Relaxed structures from a DFT study of B on N's site next to interstitial H in BN (P63/mmc); at the measured lattice

They can include metastable forms, forms that only their symmetry keeps from distorting, and reference structures, such as a clean host or a free molecule. Many lattices were held, and may come from another functional. Learned potentials proposed many of the starting structures, and made any amorphous part.

A supercell with the defect (49 B, 1 H and 47 N atoms, charge -1), relaxed in r2SCAN:
97
Lattice="7.512 0 6.661 -7.512 0 6.661 0 -8.6741 -6.661" pbc="T T T"
B 0.024 -7.206 -5.048
B 3.745 -7.948 -1.655
N 2.493 -7.223 -1.661
B -2.516 -5.781 -1.664
B -0.012 -5.779 -1.667
N -1.263 -5.056 -1.681
N 1.242 -5.055 -1.664
N -0.009 -2.886 -1.668
B -3.767 -7.95 -1.583
B -1.264 -7.95 -1.582
B 1.24 -7.947 -1.642
N -2.515 -7.225 -1.614
N -0.011 -7.224 -1.64
B 2.493 -5.778 -1.647
B 1.242 -3.608 -1.644
N -3.766 -3.631 1.525
N -1.217 -3.632 1.534
N -6.232 -7.937 1.638
N 1.249 -7.937 1.644
N 3.738 -7.915 1.637
N 6.302 -7.916 1.631
B -4.992 -7.219 1.642
B -2.491 -7.214 1.647
B 0.009 -7.219 1.64
B 2.506 -7.205 1.616
B 5.021 -7.233 1.648
N -5.001 -5.779 1.613
N -2.492 -5.777 1.589
N 0.018 -5.78 1.599
N 2.511 -5.761 1.62
N 5.02 -5.775 1.646
B -3.752 -5.055 1.564
B -1.229 -5.055 1.561
B 1.264 -5.044 1.616
N 1.273 -3.603 1.634
B 0.019 -2.876 1.622
B 1.297 -0.713 1.646
N -3.739 -7.941 1.669
N -1.245 -7.941 1.67
B 3.771 -5.053 1.653
N 3.772 -3.607 1.686
B -2.491 -2.917 1.654
B 2.524 -2.883 1.667
N 0.074 -1.431 1.672
N 2.542 -1.438 1.666
B -1.158 -0.686 1.871
B -2.492 -1.424 2.225
H -2.487 -2.317 3.041
B -1.264 -7.948 5.005
B 1.241 -7.947 5.019
N -2.515 -7.224 5.005
N -0.011 -7.223 4.998
N 2.493 -7.224 5.022
B -2.516 -5.779 5.039
B -0.012 -5.778 5.012
B 2.493 -5.779 4.993
N 1.241 -5.054 4.996
N 3.745 -5.056 4.978
B 1.239 -3.607 5.017
B 3.745 -3.609 4.985
B 6.248 -3.609 4.986
N 2.492 -2.886 4.993
N 4.997 -2.887 4.976
B 2.492 -1.44 5.011
B 4.997 -1.441 4.999
N -6.27 -0.718 5.036
N 1.24 -0.718 5.036
N 3.745 -0.718 4.995
N 6.25 -0.718 4.995
N -3.766 -5.055 5.054
N -1.263 -5.055 5.054
B -3.765 -3.609 5.125
B -1.266 -3.609 5.125
N -5.017 -2.886 5.078
N -0.013 -2.886 5.079
B -5.016 -1.438 5.097
B -0.015 -1.438 5.098
N -2.515 -2.892 5.225
B -2.516 -1.438 5.163
N -3.77 -0.715 5.175
N -1.259 -0.715 5.176
N 0.018 -5.761 8.288
B -1.241 -5.053 8.316
B 1.265 -5.044 8.284
N -1.244 -3.607 8.347
N 1.255 -3.603 8.295
B 0.005 -2.883 8.328
B 2.512 -2.875 8.277
N -0.014 -1.438 8.327
N 2.454 -1.43 8.329
B -3.733 -0.711 8.345
B -1.25 -0.711 8.346
B 1.232 -0.712 8.308
B -2.491 -2.883 8.357
N -2.492 -1.438 8.371
B 3.687 -0.685 8.534
B -0.012 -1.44 11.672

A supercell with the defect (49 B, 1 H and 47 N atoms, charge -1), relaxed in HSE06:
97
Lattice="7.512 0 6.661 -7.512 0 6.661 0 -8.6741 -6.661" pbc="T T T"
B 0.027 -7.203 -5.041
N 2.492 -7.223 -1.653
B -2.517 -5.78 -1.66
B -0.013 -5.779 -1.66
N -1.264 -5.056 -1.673
N 1.24 -5.055 -1.657
N -0.011 -2.886 -1.66
B -3.769 -7.95 -1.595
B -1.265 -7.95 -1.593
B 1.239 -7.947 -1.638
B 3.743 -7.948 -1.647
N -2.516 -7.225 -1.62
N -0.012 -7.224 -1.637
B 2.492 -5.778 -1.642
B 1.241 -3.608 -1.64
N -3.767 -3.635 1.542
N -1.213 -3.636 1.55
N -6.23 -7.937 1.64
N 1.249 -7.937 1.648
N 3.737 -7.912 1.646
N 6.306 -7.912 1.638
B -4.99 -7.22 1.642
B -2.49 -7.215 1.646
B 0.01 -7.22 1.642
B 2.505 -7.203 1.624
N -5 -5.78 1.62
N -2.49 -5.779 1.598
N 0.02 -5.781 1.608
N 2.512 -5.759 1.626
N 5.021 -5.775 1.649
B -3.752 -5.058 1.577
B -1.227 -5.058 1.574
B 1.265 -5.044 1.622
N 1.275 -3.603 1.638
B 0.02 -2.876 1.629
B 1.301 -0.713 1.648
N -3.737 -7.942 1.664
N -1.244 -7.941 1.666
B 5.022 -7.232 1.655
B 3.772 -5.053 1.653
N 3.774 -3.607 1.679
B -2.49 -2.924 1.657
B 2.526 -2.883 1.664
N 0.079 -1.43 1.676
N 2.545 -1.438 1.661
B -1.151 -0.682 1.859
B -2.49 -1.424 2.186
H -2.485 -2.307 3.017
B -1.265 -7.948 5.014
B 1.239 -7.947 5.022
N -2.516 -7.224 5.013
N -0.012 -7.223 5.006
N 2.492 -7.223 5.022
B -2.517 -5.779 5.041
B -0.014 -5.778 5.017
B 2.491 -5.779 4.999
N 1.239 -5.055 5.002
N 3.744 -5.056 4.986
B 1.238 -3.608 5.02
B 3.744 -3.609 4.994
B 6.247 -3.609 4.995
N 2.491 -2.886 4.999
N 4.996 -2.887 4.985
B 2.491 -1.44 5.016
B 4.995 -1.442 5.01
N -6.272 -0.718 5.036
N 1.24 -0.718 5.036
N 3.744 -0.718 5.003
N 6.248 -0.718 5.004
N -3.768 -5.056 5.053
N -1.264 -5.056 5.052
B -3.767 -3.609 5.11
B -1.267 -3.609 5.11
N -5.019 -2.886 5.07
N -0.014 -2.886 5.071
B -5.018 -1.439 5.084
B -2.517 -1.439 5.126
B -0.016 -1.439 5.085
N -3.771 -0.716 5.146
N -1.261 -0.716 5.149
N -2.516 -2.892 5.193
N 0.019 -5.759 8.291
B -1.24 -5.053 8.315
B 1.267 -5.044 8.289
N -1.243 -3.607 8.339
N 1.256 -3.603 8.299
B -2.49 -2.883 8.347
B 0.006 -2.883 8.325
B 2.513 -2.875 8.286
N -0.014 -1.438 8.324
N 2.452 -1.43 8.337
B -3.731 -0.712 8.336
B -1.249 -0.712 8.338
B 1.231 -0.712 8.312
N -2.491 -1.438 8.358
B 3.683 -0.682 8.523
B -0.013 -1.44 11.678

A supercell with the defect (49 B, 1 H and 47 N atoms, charge -1), relaxed in PBEsol:
97
Lattice="7.512 0 6.661 -7.512 0 6.661 0 -8.6741 -6.661" pbc="T T T"
B 0.026 -7.209 -5.056
B 3.741 -7.948 -1.653
N 2.49 -7.223 -1.656
B -2.519 -5.781 -1.662
B -0.016 -5.779 -1.663
N -1.267 -5.056 -1.68
N 1.238 -5.054 -1.66
N -0.013 -2.886 -1.666
B -3.772 -7.95 -1.574
B -1.268 -7.95 -1.574
B 1.236 -7.947 -1.636
N -2.519 -7.225 -1.608
N -0.015 -7.224 -1.633
B 2.489 -5.778 -1.64
B 1.238 -3.607 -1.638
B -3.747 -5.049 1.549
B -1.227 -5.05 1.544
N -3.76 -3.621 1.527
N -1.216 -3.622 1.536
N -6.229 -7.936 1.628
N 1.253 -7.936 1.635
N 3.745 -7.922 1.648
N 6.303 -7.923 1.639
B -4.988 -7.216 1.626
B -2.487 -7.211 1.631
B 0.013 -7.216 1.622
B 2.512 -7.209 1.607
N -4.996 -5.775 1.594
N -2.488 -5.772 1.572
N 0.02 -5.776 1.575
N 2.516 -5.763 1.601
N 5.024 -5.778 1.637
B 3.775 -5.054 1.639
B 1.269 -5.044 1.595
N 1.277 -3.603 1.62
B 0.024 -2.874 1.621
B 1.3 -0.711 1.639
N -3.735 -7.938 1.655
N -1.241 -7.938 1.655
B 5.025 -7.236 1.651
N 3.776 -3.608 1.673
B -2.487 -2.906 1.688
B 2.528 -2.882 1.654
N 0.075 -1.431 1.68
N 2.545 -1.437 1.653
B -1.155 -0.69 1.906
B -2.488 -1.418 2.307
H -2.481 -2.381 3.067
B -1.268 -7.948 5.007
B 1.237 -7.947 5.025
N -2.519 -7.223 5.008
N -0.015 -7.223 5.002
N 2.489 -7.223 5.028
B -2.52 -5.779 5.048
B -0.017 -5.778 5.019
B 2.488 -5.779 4.997
N 1.236 -5.054 5
N 3.741 -5.056 4.979
B 1.234 -3.607 5.022
B 3.741 -3.609 4.983
B 6.244 -3.609 4.985
N 2.488 -2.886 4.993
N 4.993 -2.887 4.973
B 2.488 -1.44 5.012
B 4.993 -1.441 4.994
N -6.274 -0.717 5.043
N 1.237 -0.717 5.043
N 3.741 -0.718 4.993
N 6.246 -0.718 4.994
N -3.77 -5.055 5.064
N -1.267 -5.055 5.064
B -3.77 -3.609 5.136
B -1.269 -3.609 5.136
N -5.021 -2.886 5.088
N -0.016 -2.886 5.089
B -5.021 -1.438 5.109
B -0.019 -1.438 5.109
N -2.519 -2.892 5.229
B -2.52 -1.437 5.16
N -3.775 -0.714 5.186
N -1.263 -0.714 5.188
N 0.02 -5.763 8.271
B -1.238 -5.054 8.302
B 1.268 -5.044 8.267
N -1.241 -3.608 8.334
N 1.259 -3.602 8.281
B -2.487 -2.882 8.345
B 0.009 -2.882 8.315
B 2.515 -2.872 8.277
N -0.01 -1.437 8.314
N 2.461 -1.429 8.34
B -3.729 -0.709 8.332
B -1.246 -0.709 8.332
B 1.237 -0.711 8.303
N -2.488 -1.437 8.361
B 3.692 -0.689 8.571
B -0.016 -1.44 11.674

A supercell with the defect (49 B, 1 H and 47 N atoms, charge -1), relaxed in RPBE:
97
Lattice="7.512 0 6.661 -7.512 0 6.661 0 -8.6741 -6.661" pbc="T T T"
B 0.021 -7.21 -5.055
B 3.744 -7.948 -1.661
N -0.011 -7.225 -1.65
N 2.493 -7.224 -1.673
B -2.516 -5.782 -1.677
B -0.012 -5.78 -1.683
B 2.493 -5.778 -1.662
N -1.263 -5.057 -1.696
N 1.242 -5.055 -1.682
B 1.243 -3.608 -1.654
N -0.01 -2.887 -1.676
B -3.768 -7.951 -1.581
B -1.264 -7.951 -1.581
B 1.24 -7.947 -1.65
N -2.515 -7.226 -1.619
N -3.763 -3.619 1.515
N -1.22 -3.62 1.524
N -6.233 -7.935 1.638
N 1.25 -7.935 1.646
N 3.742 -7.924 1.636
N 6.298 -7.925 1.626
B -4.991 -7.215 1.644
B 0.01 -7.215 1.641
B 2.509 -7.21 1.609
B 5.021 -7.237 1.644
N -4.999 -5.774 1.609
N -2.491 -5.771 1.587
N 0.016 -5.775 1.59
N 2.513 -5.763 1.609
N 5.02 -5.778 1.641
B 3.771 -5.054 1.649
B -3.75 -5.047 1.557
B -1.231 -5.047 1.552
B 1.266 -5.044 1.606
N 1.274 -3.602 1.631
B 0.02 -2.873 1.62
B 1.295 -0.711 1.649
N -3.738 -7.937 1.681
N -1.245 -7.937 1.682
B -2.491 -7.209 1.656
N 3.772 -3.608 1.694
B -2.491 -2.899 1.675
B 2.524 -2.882 1.672
N 0.07 -1.43 1.677
N 2.541 -1.436 1.673
B -1.163 -0.691 1.902
B -2.492 -1.419 2.308
H -2.484 -2.373 3.064
B -1.264 -7.948 5
B 1.24 -7.947 5.011
N -2.515 -7.224 4.997
N -0.011 -7.224 4.986
N 2.493 -7.224 5.012
B -2.516 -5.779 5.03
B -0.013 -5.778 4.998
B 2.492 -5.78 4.978
N -3.766 -5.055 5.044
N -1.264 -5.055 5.044
N 1.24 -5.055 4.978
N 3.745 -5.057 4.963
B 1.238 -3.608 5.007
B 3.744 -3.61 4.975
B 6.248 -3.61 4.976
N 2.492 -2.887 4.985
N 4.997 -2.888 4.973
B 2.492 -1.441 5.009
B 4.996 -1.442 4.999
N -6.27 -0.718 5.035
N 1.24 -0.718 5.035
N 3.745 -0.719 4.997
N 6.249 -0.719 4.997
B -3.766 -3.61 5.129
B -1.266 -3.61 5.13
N -5.017 -2.887 5.079
N -0.013 -2.887 5.08
B -5.017 -1.439 5.105
B -0.015 -1.439 5.105
N -2.515 -2.893 5.242
B -2.516 -1.438 5.172
N -3.771 -0.715 5.193
N -1.259 -0.715 5.194
N 0.016 -5.763 8.279
B -1.242 -5.054 8.313
B 1.265 -5.044 8.278
N 1.255 -3.602 8.293
B 0.006 -2.882 8.334
B 2.511 -2.872 8.277
N -0.013 -1.436 8.335
N 2.458 -1.429 8.338
B 1.234 -0.711 8.313
N -1.244 -3.608 8.355
B -2.491 -2.882 8.37
N -2.492 -1.436 8.391
B -3.733 -0.708 8.359
B -1.249 -0.709 8.36
B 3.692 -0.691 8.568
B -0.012 -1.441 11.67
